Relaxed surfaces of Sc2NiS (Cmcm)

Miller indices refer to the conventional cell with roughly a = 3.6 Å, b = 20.8 Å, c = 3.7 Å. A slab's termination, or an adsorbate's site, needn't be the most stable one. Unless it was free, the lattice is the bulk crystal's, which may come from another functional.

A (010) slab (4 Ni, 4 S and 8 Sc atoms), relaxed in r2SCAN:
16
Lattice="3.5768 0 0 0 3.7344 0 0 0 33.0888" pbc="T T F"
S 0 0.934 7.365
Sc 1.788 2.801 7.887
Sc 0 0.934 10.065
Ni 1.788 2.801 10.542
Ni 1.788 0.934 12.216
Sc 0 2.801 12.756
Sc 1.788 0.934 15.101
S 0 2.801 15.356
S 1.788 0.934 17.733
Sc 0 2.801 17.988
Sc 1.788 0.934 20.332
Ni 0 2.801 20.873
Ni 0 0.934 22.547
Sc 1.788 2.801 23.023
Sc 0 0.934 25.202
S 1.788 2.801 25.724
